Relaxed surfaces of Y4Al2O (I4/mmm)

Miller indices refer to the conventional cell with roughly a = 4.6 Å, c = 16.0 Å. A slab's termination, or an adsorbate's site, needn't be the most stable one. Unless it was free, the lattice is the bulk crystal's, which may come from another functional.

A (213) slab (12 Al, 6 O and 24 Y atoms), relaxed in r2SCAN with the first 14 atoms held:
42
Lattice="8.6636 0 0 1.2124 10.1769 0 0 0 26.0231" pbc="T T F"
Al 8.264 1.08 11.479
O 6.239 4.417 11.655
Y 6.845 9.506 11.655
Al 4.213 7.755 11.832
Y 2.497 0.735 12.595
Y 5.633 2.425 12.612
Y 8.768 4.116 12.63
Al 8.264 7.272 13.393
O 5.026 0.433 13.57
Y 5.633 5.522 13.57
Al 3.001 3.771 13.746
Y 7.555 0.132 14.544
Y 2.497 6.927 14.509
Y 5.633 8.618 14.527
Y 8.098 7.093 7.947
O 7.997 2.078 8.297
Al 5.104 6.105 8.368
Al 2.503 6.544 8.504
Y 7.034 0.226 8.731
Y 4.284 8.971 9.081
Y 1.28 2.252 9.196
Y 6.786 3.47 9.498
Al 0.789 5.16 9.82
O 7.915 8.357 9.757
Al 4.293 1.521 9.88
Y 6.816 6.472 10.735
Y 3.707 4.735 10.809
Y 1.241 8.134 10.922
Al 6.989 3.311 15.214
Y 4.415 1.561 15.461
O 4.962 6.618 15.551
Al 3.064 10.037 15.732
Y 1.194 3.002 15.975
Y 7.577 6.263 16.305
Y 4.372 4.495 16.719
Al 6.899 9.439 17.256
Al 1.772 5.878 17.43
Y 4.406 7.72 17.513
Y 1.147 8.817 17.725
Y 6.785 2.013 17.872
O 4.706 2.567 17.855
Y 3.151 1.147 18.349

A (114) slab (10 Al, 5 O and 20 Y atoms), relaxed in r2SCAN:
35
Lattice="6.4819 0 0 3.241 10.3233 0 0 0 27.9122" pbc="T T F"
Y 0.929 1.788 8.089
O 6.362 0.376 9.18
Y 4.591 4.057 9.207
Y 6.41 6.729 9.78
Al 1.45 4.166 9.877
Y 7.777 9.698 9.889
Al 3.119 6.622 10.05
Y 4.56 9.415 10.23
Al 2.904 1.892 10.395
Y 6.14 1.961 11.233
O 6.389 8.516 11.441
Al 6.419 4.739 12.326
Y 3.198 4.247 12.389
Y 4.832 7.323 12.75
Y 8.063 7.399 12.653
Al 3.159 9.929 12.932
Y 3.153 0.15 13.032
O 3.155 6.253 13.956
Y 6.394 2.034 14.88
Al 3.159 2.578 14.98
Y 4.832 5.184 15.162
Y 8.063 5.108 15.259
Y 3.198 8.26 15.523
Al 6.419 7.768 15.586
O 6.389 3.99 16.472
Y 2.899 0.223 16.679
Al 6.145 0.291 17.517
Y 4.56 3.092 17.682
Al 3.119 5.885 17.862
Y 1.295 2.809 18.023
Al 7.932 8.341 18.035
Y 6.41 5.778 18.132
O 3.121 1.807 18.732
Y 4.591 8.45 18.706
Y 4.17 0.396 19.823

A (101) slab (16 Al, 8 O and 32 Y atoms), relaxed in r2SCAN:
56
Lattice="4.5834 0 0 0 16.71 0 0 0 32.9306" pbc="T T F"
Y 2.292 0.166 7.618
O 0 0.494 7.817
Y 0 2.513 8.962
Y 2.292 11.226 9.244
Al 2.292 14.15 9.233
Al 0 5.523 9.477
Y 2.292 7.62 9.67
Y 0 15.973 9.815
Al 0 9.74 10.43
Al 2.292 1.388 10.581
Y 2.292 4.477 11.403
Y 0 12.781 11.492
Y 0 7.068 11.985
O 2.292 7.152 11.994
O 0 15.396 12.058
Y 2.292 15.364 12.062
Y 2.292 9.632 12.72
Y 0 1.309 12.812
Al 0 4.361 13.695
Al 2.292 12.665 13.696
Y 2.292 6.485 14.227
Y 0 14.796 14.287
Al 0 8.583 14.813
Al 2.292 0.185 14.862
Y 2.292 3.222 15.706
Y 0 11.553 15.762
Y 0 5.876 16.445
O 2.292 5.89 16.445
O 0 14.146 16.485
Y 2.292 14.16 16.485
Y 0 0.104 17.224
Y 2.292 8.483 17.169
Al 0 3.142 18.069
Al 2.292 11.454 18.118
Y 2.292 5.24 18.644
Y 0 13.551 18.704
Al 0 7.371 19.234
Al 2.292 15.675 19.235
Y 2.292 2.017 20.118
Y 0 10.404 20.211
O 2.292 4.64 20.873
Y 0 4.673 20.869
O 0 12.884 20.937
Y 2.292 12.968 20.945
Y 2.292 7.255 21.438
Y 0 15.559 21.528
Al 0 1.939 22.35
Al 2.292 10.296 22.5
Y 2.292 4.063 23.115
Y 0 12.416 23.261
Al 2.292 14.513 23.454
Al 0 5.887 23.698
Y 0 8.811 23.687
Y 2.292 0.814 23.969
O 2.292 2.832 25.113
Y 0 3.16 25.312

A (112) slab (16 Al, 8 O and 32 Y atoms), relaxed in r2SCAN:
56
Lattice="6.4819 0 0 0 17.3272 0 0 0 27.3226" pbc="T T F"
O 0 0.508 8.108
Al 3.241 10.631 8.575
Al 3.241 2.03 8.725
Y 0 2.481 8.873
Y 1.656 8.077 9.026
Y 4.826 8.077 9.026
Y 0 11.241 9.014
Y 1.619 16.763 9.005
Y 4.863 16.763 9.005
Y 3.241 4.775 9.848
Y 3.241 13.429 9.848
Al 0 14.134 9.847
Al 0 5.529 9.859
O 3.241 16.017 10.526
O 3.241 7.561 10.64
Al 0 9.432 11.436
Al 0 0.77 11.556
Y 3.241 9.919 11.635
Y 3.241 1.275 11.686
Y 1.617 6.867 12.141
Y 4.865 6.867 12.141
Y 1.616 15.496 12.109
Y 4.866 15.496 12.109
Y 0 3.707 12.618
Y 0 12.386 12.658
Al 3.241 4.247 12.926
Al 3.241 12.858 12.897
O 0 14.832 13.623
O 0 6.309 13.7
Al 3.241 8.283 14.426
Al 3.241 16.894 14.397
Y 0 0.107 14.704
Y 0 8.755 14.665
Y 1.616 5.645 15.213
Y 4.866 5.645 15.213
Y 1.617 14.274 15.182
Y 4.865 14.274 15.182
Y 3.241 2.539 15.636
Y 3.241 11.222 15.688
Al 0 3.044 15.767
Al 0 11.709 15.887
O 3.241 13.58 16.682
O 3.241 5.124 16.796
Al 0 7.007 17.476
Y 3.241 7.712 17.475
Al 0 15.612 17.464
Y 3.241 16.366 17.475
Y 1.619 4.379 18.318
Y 4.863 4.379 18.318
Y 0 9.9 18.309
Y 1.656 13.064 18.297
Y 4.826 13.064 18.297
Y 0 1.333 18.45
Al 3.241 1.784 18.597
Al 3.241 10.51 18.747
O 0 3.306 19.215

A (213) slab (24 Al, 12 O and 48 Y atoms), relaxed in r2SCAN:
84
Lattice="10.2489 0 0 -2.0498 17.2056 0 0 0 26.7863" pbc="T T F"
Y -0.184 16.804 7.676
Y 2.258 13.962 8.218
Y 5.17 0.067 8.474
Al 6.091 6.151 8.505
Al 5.121 14.976 8.47
Y 3.945 8.429 8.618
Y 3.406 5.008 8.653
Al 3.038 2.134 8.832
O 9.167 8.123 8.948
O -1.937 16.819 8.856
Al 2.444 11.1 8.961
Y 7.21 8.862 9.312
Y 8.289 0.365 9.383
Y 9.268 6.132 9.696
Y 6.276 3.366 9.78
Y 5.173 12.33 9.773
Y 8.16 14.76 9.925
Y 0.172 9.358 10.176
Al 1.06 15.639 10.372
O 6.189 0.712 10.464
Al 2.08 6.887 10.483
O 5.151 9.004 10.485
Y 0.983 0.8 10.634
Al 8.199 11.696 10.598
Al 9.212 3.124 10.845
Y 4.119 15.502 11.43
Y 4.11 1.141 11.495
Y 5.214 6.799 11.464
Y 3.142 9.677 11.491
Y 1.102 12.592 11.451
Y 1.964 3.999 11.694
Al 8.236 7.661 12.223
Y 6.198 10.028 12.293
O 1.073 10.116 12.308
Y 7.225 1.434 12.432
Al 7.164 16.29 12.355
O 2.052 1.488 12.539
Al 5.098 3.865 12.632
Al 4.113 12.488 12.68
Y -1.005 10.417 13.189
Y 7.166 13.267 13.345
Y 8.262 4.725 13.414
Y 0.962 7.541 13.373
Y 0.008 16.205 13.442
Y -0.02 1.849 13.598
Al 3.061 16.983 14.106
Al 4.126 8.4 14.154
O 7.172 10.778 14.247
Y 1.999 10.832 14.355
Al 0.011 13.181 14.431
O 8.151 2.15 14.478
Y 3.026 2.238 14.494
Al 0.988 4.605 14.564
Y 7.26 8.267 15.093
Y 6.082 2.589 15.295
Y 4.01 5.467 15.322
Y 5.114 11.124 15.291
Y 6.072 16.88 15.336
Y 3.055 13.97 15.356
Al 0.012 9.142 15.941
Al 1.025 0.57 16.189
Y 8.241 11.465 16.152
O 4.073 3.262 16.301
Al 7.144 5.379 16.303
O 3.035 11.554 16.322
Al 6.114 13.832 16.414
Y 9.052 2.907 16.61
Y -0.986 14.711 16.862
Y 2.948 8.899 17.006
Y 2.001 17.142 17.013
Y -0.044 6.133 17.09
Y 0.935 11.9 17.403
Y 2.014 3.404 17.474
Al 6.78 1.166 17.825
O 0.057 4.142 17.838
O -1.138 12.652 17.93
Al 6.186 10.132 17.954
Y 5.818 7.258 18.134
Y 5.279 3.836 18.168
Al 3.133 6.115 18.281
Y 4.054 12.198 18.312
Al 2.053 14.496 18.317
Y 4.916 15.51 18.568
Y 7.358 12.668 19.11

A (312) slab (16 Al, 8 O and 32 Y atoms), relaxed in r2SCAN with the first 21 atoms held:
56
Lattice="8.6636 0 0 3.814 13.6587 0 0 0 26.6147" pbc="T T F"
O 7.451 1.108 11.445
Al 7.052 8.656 11.833
Y 1.317 2.006 11.929
Y 5.633 5.845 12.158
Y 11.871 12.674 12.158
Y 9.949 9.685 12.387
Al 4.213 3.034 12.484
O 3.814 10.583 12.871
Al 8.264 4.472 13.259
Y 6.343 11.48 13.356
Y 6.845 1.661 13.585
Y 4.42 8.491 13.585
Y 2.497 5.501 13.814
Al 9.239 12.509 13.91
O 5.026 6.399 14.298
Al 0.813 0.289 14.686
Y 7.555 7.297 14.782
Y 5.633 4.307 15.011
Y 3.208 11.136 15.011
Y 3.71 1.317 15.24
Al 10.452 8.325 15.336
Y 4.55 11.1 7.811
Y 6.995 4.712 7.929
Y 2.63 1.154 8.249
O 4.079 9.044 8.24
Al 5.399 2.183 8.396
Y 10.693 8.512 8.719
Al 9.462 3.408 9.136
Y 5.583 7.596 9.057
Y 7.997 0.58 9.154
Y 3.683 4.452 9.642
Al 10.586 11.462 9.593
Y 7.685 10.663 9.664
O 6.429 5.464 9.95
Al 5.749 12.851 10.4
Y 6.864 3.221 10.749
Y 8.692 6.138 10.689
Y 4.416 9.988 10.746
Y 4.942 0.28 11.05
Al 3.026 7.161 11.14
O 6.33 2.175 15.874
Y 8.767 3.05 16.062
Al 5.749 9.777 16.131
Y 8.737 10.784 16.392
Al 3.048 4.079 16.621
Y 6.791 0.02 16.691
Y 4.551 6.916 16.672
O 10.78 11.467 17.069
Y 5.704 12.668 17.123
Al 7.222 5.46 17.282
Y 10.08 6.455 17.684
Al 2.356 1.946 17.933
Y 5.596 2.904 17.943
Y 3.068 9.671 17.947
Al 4.3 0.194 18.309
O 3.168 7.566 18.275

A (103) slab (16 Al, 8 O and 32 Y atoms), relaxed in r2SCAN:
56
Lattice="4.5834 0 0 0 21.1492 0 0 0 29.23" pbc="T T F"
Y 2.292 0.735 7.728
Al 2.292 18.447 7.929
O 0 0.76 8.046
Al 0 6.581 8.367
Y 2.292 8.651 9.215
Y 0 16.463 9.243
Y 0 19.904 9.205
Y 2.292 5.072 9.772
Y 0 2.061 9.936
Y 2.292 12.305 10.148
Al 0 10.456 10.648
Al 2.292 0.24 10.938
O 0 18.271 10.933
Y 2.292 18.302 10.951
Al 2.292 15.155 11.084
Y 0 7.41 11.182
O 2.292 7.503 11.248
Al 0 4.403 11.895
Y 0 16.72 12.643
Y 2.292 9.569 12.758
Y 0 12.954 12.75
Y 0 20.283 12.861
Y 2.292 2.562 13.123
Y 2.292 6.126 13.13
Al 2.292 18.347 14.129
O 0 15.128 14.289
Y 2.292 15.115 14.263
Al 0 7.826 14.434
Al 2.292 11.978 14.796
O 2.292 4.676 14.941
Y 0 4.689 14.967
Al 0 1.457 15.101
Y 0 13.678 16.1
Y 0 17.242 16.107
Y 2.292 20.671 16.369
Y 2.292 6.85 16.48
Y 0 10.235 16.472
Y 2.292 3.084 16.586
Al 2.292 15.401 17.335
O 0 12.301 17.982
Y 2.292 12.394 18.048
Al 0 4.649 18.146
Y 0 1.502 18.279
O 2.292 1.533 18.297
Al 0 19.564 18.292
Al 2.292 9.348 18.582
Y 0 7.499 19.082
Y 2.292 17.743 19.294
Y 0 14.732 19.458
Y 2.292 3.341 19.987
Y 0 11.153 20.015
Y 2.292 21.049 20.025
Al 2.292 13.223 20.863
O 2.292 19.044 21.184
Al 0 1.357 21.301
Y 0 19.069 21.502

A (112) slab (8 Al, 4 O and 16 Y atoms), relaxed in r2SCAN with the first 11 atoms held:
28
Lattice="6.4819 0 0 0 8.6636 0 0 0 26.5055" pbc="T T F"
Al 0 0.813 11.473
Y 3.241 1.317 11.676
Y 1.62 6.845 12.158
Y 4.861 6.845 12.158
Y 0 3.71 12.641
Al 3.241 4.213 12.844
O 0 6.239 13.661
Al 3.241 8.264 14.478
Y 0 0.104 14.681
Y 1.62 5.633 15.164
Y 4.861 5.633 15.164
O 0 0.492 8.083
Al 3.241 2.047 8.717
Y 0 2.486 8.796
Y 1.619 8.11 9.023
Y 4.863 8.11 9.023
Y 3.241 4.845 9.814
Al 0 5.481 9.892
O 3.241 7.396 10.569
Y 3.241 2.575 15.662
Al 0 3.059 15.871
O 3.241 4.897 16.652
Al 0 6.961 17.468
Y 3.241 7.747 17.508
Y 0 1.242 18.279
Y 1.656 4.406 18.276
Y 4.826 4.406 18.276
Al 3.241 1.857 18.731

A (316) slab (18 Al, 9 O and 36 Y atoms), relaxed in r2SCAN with the first 23 atoms held:
63
Lattice="10.8201 0 0 -3.0538 12.2378 0 0 0 26.7724" pbc="T T F"
Y 10.335 1.166 11.474
Y 3.398 7.285 11.474
Al 2.593 1.788 11.876
Y 7.824 3.618 12.088
O 1.942 5.634 12.111
Y 6.879 7.651 12.135
Al 1.29 9.481 12.347
Y 0.485 3.984 12.749
Y 4.369 10.102 12.749
Al 7.447 10.724 13.151
Y 4.912 0.316 13.363
O 9.849 2.333 13.386
Y 3.967 4.349 13.409
Al 9.198 6.179 13.621
Y 8.393 0.682 14.024
Y 1.456 6.801 14.024
Al 4.534 7.422 14.426
Y -1.054 9.252 14.638
Y 1.054 1.048 14.684
O 3.883 11.269 14.661
Al 6.286 2.878 14.896
Y 9.364 3.499 15.298
Y 2.427 9.618 15.298
Y -2.686 10.802 7.685
Y 8.954 1.209 8.504
Al -0.163 9.238 8.683
Y 1.626 1.547 8.814
O 3.209 2.979 8.76
Al 2.045 7.842 8.919
Y 5.235 7.829 8.902
Y 7.996 5.454 9.079
Al 8.29 8.397 9.377
O -2.984 12.144 9.492
Y 2.214 10.792 9.748
Al -0.544 3.685 9.755
Y 4.928 2.39 9.897
Y 2.439 4.657 9.924
Y 6.274 10.578 10.292
Al 5.512 5.231 10.662
Al 7.269 0.558 11.006
Y -0.153 7.004 10.955
O 5.152 8.736 10.979
Y -1.188 11.008 11.016
Al 1.646 4.129 15.619
Y 6.813 5.931 15.563
Y 5.926 9.985 15.821
O 0.918 7.898 16.007
Al 0.386 11.741 16.182
Y 6.546 0.169 16.666
Y 4.043 2.538 16.758
Al 9.477 0.786 16.924
Y -0.625 6.138 16.885
Y 2.934 6.683 17.037
Al 8.19 8.398 17.256
O 9.497 4.132 17.749
Al 5.677 7.688 17.81
Y -2.07 11.379 17.917
Y 0.463 2.909 18.048
Y 7.498 3.177 17.981
Y 0.537 9.091 17.981
Al 3.588 9.573 18.118
O 5.641 1.682 18.229
Y 4.36 0.148 19.111

A (101) slab (8 Al, 4 O and 16 Y atoms), relaxed in r2SCAN with the first 14 atoms held:
28
Lattice="4.5834 0 0 -2.2917 8.355 0 0 0 32.1826" pbc="T T F"
Y 0 7.098 12.058
O 2.292 7.098 12.058
Y 0 1.365 12.806
Al 0 4.369 13.662
Y 2.292 6.469 14.261
Al 2.292 0.215 14.861
Y 2.292 3.218 15.717
Y 0 5.841 16.465
O 2.292 5.841 16.465
Y 0 0.108 17.213
Al 0 3.112 18.07
Y 2.292 5.212 18.669
Al 0 7.313 19.268
Y 2.292 1.961 20.125
Y 2.292 0.305 7.632
O 0 0.613 7.828
Y 0 2.627 9.002
Al 0 5.764 9.259
Y 2.292 7.669 9.787
Al 2.292 1.465 10.586
Y 2.292 4.539 11.383
O 2.292 4.48 20.896
Y 0 4.55 20.878
Y 2.292 7.182 21.496
Al 0 1.892 22.448
Y 2.292 3.975 23.206
Al 0 5.983 23.466
Y 2.292 0.492 23.776
